Relaxed structures from a DFT study of gaseous FeF(CO)4; name: tetracarbonylfluoroiron

They can include metastable forms and fragments. An ion may have rearranged or come apart. Learned potentials proposed many of the starting structures.

The neutral form of FeF(CO)4 (4 C, 1 F, 1 Fe and 4 O atoms, doublet), relaxed in ωB97X-D3(BJ):
10
pbc="F F F"
Fe 0.287 0.016 0.157
F 2.045 0.524 -0.181
C -0.508 0.367 -1.536
O -0.916 0.598 -2.565
C -1.184 -0.59 1.017
O -2.1 -0.973 1.571
C 0.104 1.739 0.885
O 0.054 2.787 1.297
C 0.898 -1.725 -0.204
O 1.322 -2.742 -0.441

The cation of FeF(CO)4 (4 C, 1 F, 1 Fe and 4 O atoms, charge +1, quintet), relaxed in ωB97X-D3(BJ):
10
pbc="F F F"
Fe 0.192 0.009 0.095
F 1.765 0.073 0.885
C 0.233 0.507 -2.053
O 0.357 0.774 -3.129
C -1.435 -0.563 1.465
O -2.181 -0.859 2.24
C -0.176 2.239 0.59
O -0.176 3.309 0.91
C 0.538 -2.22 -0.424
O 0.884 -3.27 -0.581

The anion of FeF(CO)4 (4 C, 1 F, 1 Fe and 4 O atoms, charge -1, singlet), relaxed in ωB97X-D3(BJ):
10
pbc="F F F"
Fe 0.14 0.056 -0.072
F 1.793 0.701 -0.924
C -0.659 0.358 -1.658
O -1.137 0.56 -2.684
C -1.333 -0.517 0.686
O -2.303 -0.894 1.184
C 0.352 1.413 1.095
O 0.519 2.287 1.821
C 1.02 -1.494 0.198
O 1.607 -2.469 0.353
